Relaxed surfaces of WNiO4 (P-421m)

Miller indices refer to the conventional cell with roughly a = 4.6 Å, c = 6.2 Å. A slab's termination, or an adsorbate's site, needn't be the most stable one. Unless it was free, the lattice is the bulk crystal's, which may come from another functional.

A (001) slab (8 Ni, 32 O and 8 W atoms, net moment 8 μB), relaxed in r2SCAN+U:
48
Lattice="4.6179 4.6179 0 -4.6179 4.6179 0 0 0 25.2515" pbc="T T F"
O -3.322 3.614 7.478
O 1.298 3.616 7.48
O -1.291 5.622 7.479
O 3.328 5.623 7.477
Ni 0.014 2.302 7.568
Ni 0.012 6.918 7.568
W -2.308 4.62 8.594
W 2.313 4.623 8.594
O 0.997 1.333 8.96
O -1.009 3.298 8.969
O 0.997 5.951 8.96
O -1.009 7.917 8.969
O -3.287 3.663 10.224
O 1.33 3.662 10.225
O -1.346 5.588 10.224
O 3.271 5.587 10.222
W -0.005 2.318 10.529
W -0.006 6.934 10.529
O 0.909 1.404 11.784
O -0.922 3.224 11.787
Ni -2.315 4.625 11.776
Ni 2.303 4.625 11.776
O 0.909 6.023 11.785
O -0.921 7.843 11.786
Ni -0.005 2.316 13.495
O -3.23 3.714 13.488
O 1.388 3.714 13.488
O -1.399 5.534 13.484
O 3.219 5.534 13.483
Ni -0.006 6.934 13.495
W -2.314 4.626 14.742
W 2.304 4.627 14.742
O 0.967 1.355 15.047
O -0.975 3.279 15.048
O 0.969 5.974 15.047
O -0.973 7.898 15.047
O -3.316 3.644 16.314
O 1.299 3.641 16.312
O -1.31 5.608 16.298
O 3.306 5.606 16.3
W -0.015 2.309 16.677
W -0.017 6.926 16.676
Ni -2.346 4.597 17.705
Ni 2.279 4.604 17.703
O 0.996 1.301 17.793
O -1.035 3.307 17.793
O 0.998 5.921 17.792
O -1.033 7.928 17.792

A (001) slab with OH added as an adsorbate (1 H, 8 Ni, 33 O and 8 W atoms, net moment 1 μB), relaxed in r2SCAN+U with the first 18 atoms held:
50
Lattice="4.6179 4.6179 0 -4.6179 4.6179 0 0 0 25.2515" pbc="T T F"
O -3.273 3.666 6.148
O 3.26 5.578 6.149
O 1.351 3.671 6.152
O -1.364 5.572 6.152
Ni -0.002 2.316 6.292
Ni -0.01 6.926 6.292
W -2.32 4.616 7.327
W 2.308 4.626 7.327
O 0.968 1.337 7.689
O -0.983 3.287 7.688
O 0.97 5.957 7.689
O -0.981 7.906 7.688
O -3.284 3.654 8.959
O 1.332 3.652 8.961
O -1.345 5.591 8.961
O 3.272 5.589 8.959
W -0.004 2.313 9.279
W -0.008 6.929 9.279
O 0.906 1.397 10.531
O -0.92 3.226 10.531
Ni -2.317 4.619 10.512
Ni 2.304 4.622 10.519
O 0.909 6.015 10.529
O -0.919 7.847 10.53
Ni -0.002 2.317 12.241
O -3.232 3.704 12.227
O 1.395 3.711 12.24
O -1.406 5.53 12.215
O 3.222 5.54 12.24
Ni -0.007 6.927 12.229
W -2.316 4.625 13.479
W 2.309 4.628 13.495
O 0.967 1.365 13.795
O -0.96 3.28 13.796
O 0.956 5.959 13.774
O -0.978 7.887 13.771
O -1.364 5.577 15.036
O -3.297 3.649 15.058
O 1.364 3.68 15.126
O 3.282 5.598 15.086
W 0.008 2.339 15.412
W -0.026 6.929 15.385
Ni -2.323 4.626 16.459
O -1.003 7.835 16.55
O 0.93 1.359 16.622
O -0.956 3.282 16.585
Ni 2.344 4.708 16.609
O 0.887 5.953 16.558
H -0.569 1.016 17.934
O 3.142 5.329 18.132

A (001) slab with OH added as an adsorbate (1 H, 8 Ni, 33 O and 8 W atoms, net moment 1 μB), relaxed in r2SCAN+U with the first 18 atoms held:
50
Lattice="4.6179 4.6179 0 -4.6179 4.6179 0 0 0 25.2515" pbc="T T F"
O -3.273 3.666 6.148
O 3.26 5.578 6.149
O 1.351 3.671 6.152
O -1.364 5.572 6.152
Ni -0.002 2.316 6.292
Ni -0.01 6.926 6.292
W -2.32 4.616 7.327
W 2.308 4.626 7.327
O 0.968 1.337 7.689
O -0.983 3.287 7.688
O 0.97 5.957 7.689
O -0.981 7.906 7.688
O -3.284 3.654 8.959
O 1.332 3.652 8.961
O -1.345 5.591 8.961
O 3.272 5.589 8.959
W -0.004 2.313 9.279
W -0.008 6.929 9.279
O 0.908 1.398 10.532
O -0.921 3.224 10.531
Ni -2.316 4.619 10.511
Ni 2.305 4.623 10.518
O 0.912 6.016 10.529
O -0.921 7.846 10.529
Ni -0.007 2.312 12.245
O -3.228 3.706 12.223
O 1.39 3.711 12.24
O -1.402 5.532 12.213
O 3.216 5.536 12.24
Ni -0.004 6.93 12.223
W -2.309 4.624 13.474
W 2.307 4.616 13.497
O 0.963 1.353 13.792
O -0.961 3.283 13.794
O 0.951 5.972 13.778
O -0.962 7.89 13.772
O -1.355 5.589 15.033
O -3.288 3.642 15.068
O 1.37 3.674 15.097
O 3.27 5.586 15.08
W -0.015 2.294 15.433
W -0.002 6.916 15.378
Ni -2.299 4.626 16.461
O 0.919 5.906 16.525
O -1.007 7.86 16.547
O 0.966 1.36 16.593
O -0.937 3.289 16.58
Ni 2.276 4.566 16.551
O 2.827 5.166 18.124
H 3.645 4.696 18.334

A (001) slab with O added as an adsorbate (8 Ni, 33 O and 8 W atoms, net moment 2 μB), relaxed in r2SCAN+U with the first 18 atoms held:
49
Lattice="4.6179 4.6179 0 -4.6179 4.6179 0 0 0 25.2515" pbc="T T F"
O -3.273 3.666 6.148
O 3.26 5.578 6.149
O 1.351 3.671 6.152
O -1.364 5.572 6.152
Ni -0.002 2.316 6.292
Ni -0.01 6.926 6.292
W -2.32 4.616 7.327
W 2.308 4.626 7.327
O 0.968 1.337 7.689
O -0.983 3.287 7.688
O 0.97 5.957 7.689
O -0.981 7.906 7.688
O -3.284 3.654 8.959
O 1.332 3.652 8.961
O -1.345 5.591 8.961
O 3.272 5.589 8.959
W -0.004 2.313 9.279
W -0.008 6.929 9.279
O 0.909 1.395 10.529
O -0.922 3.227 10.529
Ni -2.315 4.62 10.52
Ni 2.303 4.622 10.513
O 0.909 6.017 10.531
O -0.919 7.845 10.532
Ni -0.006 2.312 12.225
O -3.228 3.71 12.242
O 1.389 3.711 12.223
O -1.4 5.532 12.24
O 3.217 5.531 12.223
Ni -0.005 6.93 12.243
W -2.313 4.622 13.5
W 2.304 4.62 13.481
O 0.956 1.361 13.774
O -0.965 3.264 13.774
O 0.962 5.977 13.796
O -0.973 7.883 13.795
O -3.265 3.682 15.093
O 1.329 3.66 15.053
O -1.362 5.561 15.091
O 3.278 5.582 15.051
W -0.006 2.312 15.375
W -0.004 6.929 15.429
O 0.977 1.34 16.522
O -0.992 3.28 16.522
Ni 2.305 4.621 16.474
Ni -2.317 4.619 16.592
O 0.955 5.975 16.583
O -0.964 7.885 16.582
O -2.3 4.634 18.226

A (001) slab with O added as an adsorbate (8 Ni, 33 O and 8 W atoms), relaxed in r2SCAN+U with the first 18 atoms held:
49
Lattice="4.6179 4.6179 0 -4.6179 4.6179 0 0 0 25.2515" pbc="T T F"
O -3.273 3.666 6.148
O 3.26 5.578 6.149
O 1.351 3.671 6.152
O -1.364 5.572 6.152
Ni -0.002 2.316 6.292
Ni -0.01 6.926 6.292
W -2.32 4.616 7.327
W 2.308 4.626 7.327
O 0.968 1.337 7.689
O -0.983 3.287 7.688
O 0.97 5.957 7.689
O -0.981 7.906 7.688
O -3.284 3.654 8.959
O 1.332 3.652 8.961
O -1.345 5.591 8.961
O 3.272 5.589 8.959
W -0.004 2.313 9.279
W -0.008 6.929 9.279
O 0.906 1.403 10.535
O -0.921 3.23 10.532
Ni -2.315 4.628 10.515
Ni 2.302 4.623 10.514
O 0.907 6.02 10.533
O -0.92 7.847 10.528
Ni -0.024 2.325 12.243
O 1.377 3.707 12.222
O -3.228 3.753 12.244
O 3.213 5.541 12.199
O -1.408 5.559 12.238
Ni 0.005 6.954 12.233
W 2.292 4.643 13.472
W -2.307 4.655 13.504
O 0.915 1.375 13.84
O -1.012 3.291 13.848
O 1.006 6.025 13.774
O -0.929 7.921 13.763
O 1.323 3.667 15.01
O 3.308 5.52 15.006
O -1.326 5.678 14.987
O -3.235 3.732 15.155
W -0.008 2.287 15.41
W 0.007 7.038 15.398
Ni 2.253 4.652 16.432
Ni -2.163 4.805 16.482
O 0.878 5.983 16.547
O 1.042 1.441 16.556
O -0.991 7.919 16.588
O -0.6 3.691 16.823
O -1.34 2.438 16.85

A (001) slab with O added as an adsorbate (8 Ni, 33 O and 8 W atoms, net moment 2 μB), relaxed in r2SCAN+U with the first 18 atoms held:
49
Lattice="4.6179 4.6179 0 -4.6179 4.6179 0 0 0 25.2515" pbc="T T F"
O -3.273 3.666 6.148
O 3.26 5.578 6.149
O 1.351 3.671 6.152
O -1.364 5.572 6.152
Ni -0.002 2.316 6.292
Ni -0.01 6.926 6.292
W -2.32 4.616 7.327
W 2.308 4.626 7.327
O 0.968 1.337 7.689
O -0.983 3.287 7.688
O 0.97 5.957 7.689
O -0.981 7.906 7.688
O -3.284 3.654 8.959
O 1.332 3.652 8.961
O -1.345 5.591 8.961
O 3.272 5.589 8.959
W -0.004 2.313 9.279
W -0.008 6.929 9.279
O 0.909 1.395 10.529
O -0.921 3.228 10.529
Ni -2.313 4.622 10.516
Ni 2.302 4.62 10.513
O 0.907 6.016 10.531
O -0.919 7.845 10.532
Ni -0.004 2.314 12.227
O -3.228 3.707 12.236
O 1.389 3.708 12.228
O -1.399 5.534 12.242
O 3.216 5.532 12.218
Ni -0.008 6.928 12.246
W -2.32 4.616 13.492
W 2.308 4.626 13.48
O 0.957 1.353 13.776
O -0.968 3.269 13.777
O 0.968 5.979 13.795
O -0.965 7.894 13.796
O 3.267 5.576 15.035
O 1.322 3.647 15.075
O -3.248 3.693 15.102
O -1.344 5.587 15.099
W -0.014 2.306 15.385
W -0.009 6.925 15.434
O 0.913 1.289 16.534
O -1.036 3.223 16.536
Ni -2.329 4.606 16.535
Ni 2.311 4.627 16.474
O 0.979 6 16.587
O -0.933 7.912 16.588
O -1.594 5.334 17.978

A (001) slab with O added as an adsorbate (8 Ni, 33 O and 8 W atoms, net moment 2 μB), relaxed in r2SCAN+U with the first 18 atoms held:
49
Lattice="4.6179 4.6179 0 -4.6179 4.6179 0 0 0 25.2515" pbc="T T F"
O -3.273 3.666 6.148
O 3.26 5.578 6.149
O 1.351 3.671 6.152
O -1.364 5.572 6.152
Ni -0.002 2.316 6.292
Ni -0.01 6.926 6.292
W -2.32 4.616 7.327
W 2.308 4.626 7.327
O 0.968 1.337 7.689
O -0.983 3.287 7.688
O 0.97 5.957 7.689
O -0.981 7.906 7.688
O -3.284 3.654 8.959
O 1.332 3.652 8.961
O -1.345 5.591 8.961
O 3.272 5.589 8.959
W -0.004 2.313 9.279
W -0.008 6.929 9.279
O 0.91 1.397 10.53
O -0.923 3.227 10.529
Ni -2.314 4.622 10.517
Ni 2.302 4.621 10.512
O 0.909 6.018 10.531
O -0.92 7.844 10.531
Ni -0.004 2.315 12.226
O -3.227 3.71 12.239
O 1.39 3.709 12.224
O -1.4 5.535 12.236
O 3.217 5.535 12.216
Ni -0.005 6.931 12.245
W -2.315 4.623 13.493
W 2.308 4.627 13.476
O 0.955 1.358 13.777
O -0.961 3.273 13.777
O 0.961 5.971 13.792
O -0.966 7.897 13.792
O 3.269 5.587 15.033
O 1.327 3.647 15.074
O -3.256 3.682 15.09
O -1.351 5.585 15.083
W -0.01 2.31 15.382
W -0.018 6.919 15.433
O 0.921 1.302 16.542
O -1.019 3.239 16.543
Ni -2.355 4.583 16.533
Ni 2.316 4.634 16.469
O 0.974 5.995 16.581
O -0.943 7.91 16.582
O -1.733 5.204 18.043

A (001) slab with O2H added as an adsorbate (1 H, 8 Ni, 34 O and 8 W atoms, net moment 1 μB), relaxed in r2SCAN+U with the first 18 atoms held:
51
Lattice="4.6179 4.6179 0 -4.6179 4.6179 0 0 0 25.2515" pbc="T T F"
O -3.273 3.666 6.148
O 3.26 5.578 6.149
O 1.351 3.671 6.152
O -1.364 5.572 6.152
Ni -0.002 2.316 6.292
Ni -0.01 6.926 6.292
W -2.32 4.616 7.327
W 2.308 4.626 7.327
O 0.968 1.337 7.689
O -0.983 3.287 7.688
O 0.97 5.957 7.689
O -0.981 7.906 7.688
O -3.284 3.654 8.959
O 1.332 3.652 8.961
O -1.345 5.591 8.961
O 3.272 5.589 8.959
W -0.004 2.313 9.279
W -0.008 6.929 9.279
O 0.907 1.397 10.532
O -0.919 3.225 10.532
Ni -2.315 4.62 10.508
Ni 2.304 4.622 10.519
O 0.909 6.015 10.53
O -0.92 7.846 10.531
Ni -0.006 2.31 12.247
O -3.233 3.706 12.216
O 1.393 3.708 12.237
O -1.401 5.534 12.217
O 3.218 5.53 12.239
Ni -0.009 6.932 12.232
W -2.318 4.621 13.468
W 2.29 4.631 13.498
O 0.968 1.347 13.795
O -0.981 3.276 13.791
O 0.964 5.972 13.783
O -0.972 7.892 13.793
O -1.337 5.587 15.047
O -3.293 3.653 15.064
O 1.33 3.665 15.075
O 3.276 5.594 15.084
W -0.011 2.322 15.431
W -0.036 6.955 15.382
Ni -2.314 4.641 16.457
Ni 2.305 4.632 16.546
O 0.956 1.374 16.598
O -0.964 3.284 16.6
O 0.901 6.004 16.627
O -0.966 7.859 16.581
H 1.373 6.36 17.979
O 2.837 5.327 18.404
O 2.024 6.286 18.795

A (001) slab with O2H added as an adsorbate (1 H, 8 Ni, 34 O and 8 W atoms, net moment 3 μB), relaxed in r2SCAN+U with the first 18 atoms held:
51
Lattice="4.6179 4.6179 0 -4.6179 4.6179 0 0 0 25.2515" pbc="T T F"
O -3.273 3.666 6.148
O 3.26 5.578 6.149
O 1.351 3.671 6.152
O -1.364 5.572 6.152
Ni -0.002 2.316 6.292
Ni -0.01 6.926 6.292
W -2.32 4.616 7.327
W 2.308 4.626 7.327
O 0.968 1.337 7.689
O -0.983 3.287 7.688
O 0.97 5.957 7.689
O -0.981 7.906 7.688
O -3.284 3.654 8.959
O 1.332 3.652 8.961
O -1.345 5.591 8.961
O 3.272 5.589 8.959
W -0.004 2.313 9.279
W -0.008 6.929 9.279
O 0.907 1.396 10.53
O -0.919 3.227 10.531
Ni -2.314 4.621 10.52
Ni 2.303 4.621 10.51
O 0.907 6.016 10.532
O -0.918 7.847 10.532
Ni -0.004 2.309 12.237
O -3.223 3.713 12.237
O 1.394 3.701 12.23
O -1.403 5.541 12.23
O 3.216 5.532 12.217
Ni -0.005 6.94 12.235
W -2.306 4.627 13.496
W 2.291 4.641 13.477
O 0.95 1.337 13.789
O -0.976 3.275 13.781
O 0.974 5.979 13.785
O -0.95 7.914 13.801
O -1.327 5.624 15.034
O 1.328 3.644 15.054
O -3.266 3.651 15.109
O 3.245 5.592 15.059
W -0.015 2.303 15.407
W -0.042 6.968 15.391
Ni 2.273 4.627 16.458
O 0.907 1.319 16.563
O -0.973 3.258 16.571
Ni -2.341 4.594 16.589
O 0.874 5.946 16.647
O -0.976 7.897 16.587
H 0.018 5.632 17.803
O -1.79 5.24 18.331
O -0.545 5.486 18.677

A (001) slab with O2H added as an adsorbate (1 H, 8 Ni, 34 O and 8 W atoms, net moment 1 μB), relaxed in r2SCAN+U with the first 18 atoms held:
51
Lattice="4.6179 4.6179 0 -4.6179 4.6179 0 0 0 25.2515" pbc="T T F"
O -3.273 3.666 6.148
O 3.26 5.578 6.149
O 1.351 3.671 6.152
O -1.364 5.572 6.152
Ni -0.002 2.316 6.292
Ni -0.01 6.926 6.292
W -2.32 4.616 7.327
W 2.308 4.626 7.327
O 0.968 1.337 7.689
O -0.983 3.287 7.688
O 0.97 5.957 7.689
O -0.981 7.906 7.688
O -3.284 3.654 8.959
O 1.332 3.652 8.961
O -1.345 5.591 8.961
O 3.272 5.589 8.959
W -0.004 2.313 9.279
W -0.008 6.929 9.279
O 0.908 1.397 10.53
O -0.92 3.226 10.531
Ni -2.315 4.621 10.518
Ni 2.303 4.621 10.511
O 0.908 6.017 10.532
O -0.919 7.846 10.531
Ni -0.005 2.309 12.238
O -3.225 3.712 12.231
O 1.394 3.701 12.227
O -1.403 5.544 12.227
O 3.215 5.531 12.221
Ni -0.006 6.939 12.233
W -2.308 4.628 13.487
W 2.286 4.639 13.48
O 0.952 1.337 13.786
O -0.973 3.286 13.778
O 0.956 5.966 13.782
O -0.957 7.902 13.802
O -3.27 3.644 15.091
O 1.334 3.646 15.057
O -1.343 5.615 15.065
O 3.245 5.601 15.051
W -0.012 2.309 15.412
W -0.029 6.984 15.388
Ni 2.283 4.638 16.455
O 0.9 1.339 16.577
O -0.951 3.257 16.588
Ni -2.272 4.664 16.565
O 0.893 5.969 16.64
O -0.964 7.911 16.584
H 0.115 5.698 17.875
O -1.687 5.381 18.372
O -0.436 5.532 18.743

A (001) slab with O2H added as an adsorbate (1 H, 8 Ni, 34 O and 8 W atoms, net moment 1 μB), relaxed in r2SCAN+U with the first 18 atoms held:
51
Lattice="4.6179 4.6179 0 -4.6179 4.6179 0 0 0 25.2515" pbc="T T F"
O -3.273 3.666 6.148
O 3.26 5.578 6.149
O 1.351 3.671 6.152
O -1.364 5.572 6.152
Ni -0.002 2.316 6.292
Ni -0.01 6.926 6.292
W -2.32 4.616 7.327
W 2.308 4.626 7.327
O 0.968 1.337 7.689
O -0.983 3.287 7.688
O 0.97 5.957 7.689
O -0.981 7.906 7.688
O -3.284 3.654 8.959
O 1.332 3.652 8.961
O -1.345 5.591 8.961
O 3.272 5.589 8.959
W -0.004 2.313 9.279
W -0.008 6.929 9.279
O 0.909 1.396 10.529
O -0.92 3.226 10.531
Ni -2.315 4.62 10.519
Ni 2.303 4.62 10.511
O 0.909 6.018 10.531
O -0.919 7.847 10.531
Ni -0.006 2.308 12.24
O -3.226 3.715 12.234
O 1.393 3.702 12.228
O -1.401 5.544 12.228
O 3.217 5.528 12.223
Ni -0.008 6.944 12.231
W -2.306 4.631 13.489
W 2.278 4.646 13.481
O 0.955 1.337 13.786
O -0.976 3.283 13.778
O 0.957 5.97 13.779
O -0.959 7.899 13.804
O -3.275 3.649 15.094
O 1.329 3.652 15.055
O -1.341 5.612 15.068
O 3.246 5.596 15.051
W -0.015 2.311 15.413
W -0.041 7 15.385
Ni 2.27 4.648 16.457
O 0.904 1.346 16.578
O -0.956 3.249 16.586
Ni -2.271 4.674 16.577
O 0.883 5.979 16.642
O -0.977 7.915 16.587
H 0.103 5.778 17.855
O -1.68 5.341 18.38
O -0.46 5.672 18.735

A (001) slab (8 Ni, 32 O and 8 W atoms), relaxed in r2SCAN+U with the first 18 atoms held:
48
Lattice="4.6179 4.6179 0 -4.6179 4.6179 0 0 0 25.2515" pbc="T T F"
O -3.273 3.666 6.148
O 3.26 5.578 6.149
O 1.351 3.671 6.152
O -1.364 5.572 6.152
Ni -0.002 2.316 6.292
Ni -0.01 6.926 6.292
W -2.32 4.616 7.327
W 2.308 4.626 7.327
O 0.968 1.337 7.689
O -0.983 3.287 7.688
O 0.97 5.957 7.689
O -0.981 7.906 7.688
O -3.284 3.654 8.959
O 1.332 3.652 8.961
O -1.345 5.591 8.961
O 3.272 5.589 8.959
W -0.004 2.313 9.279
W -0.008 6.929 9.279
O 0.907 1.399 10.532
O -0.921 3.225 10.53
Ni -2.316 4.621 10.51
Ni 2.303 4.622 10.51
O 0.909 6.018 10.531
O -0.92 7.845 10.531
Ni -0.009 2.315 12.243
O -3.232 3.711 12.222
O 1.386 3.711 12.221
O -1.403 5.538 12.221
O 3.214 5.538 12.222
Ni -0.009 6.933 12.243
W -2.318 4.625 13.474
W 2.299 4.625 13.474
O 0.96 1.347 13.793
O -0.978 3.285 13.793
O 0.96 5.965 13.793
O -0.978 7.903 13.793
O -3.294 3.65 15.064
O 1.324 3.65 15.064
O -1.343 5.601 15.064
O 3.275 5.601 15.064
W -0.01 2.317 15.428
W -0.01 6.935 15.428
Ni -2.319 4.626 16.461
Ni 2.299 4.626 16.461
O 0.944 1.363 16.604
O -0.964 3.271 16.604
O 0.944 5.98 16.604
O -0.964 7.889 16.604
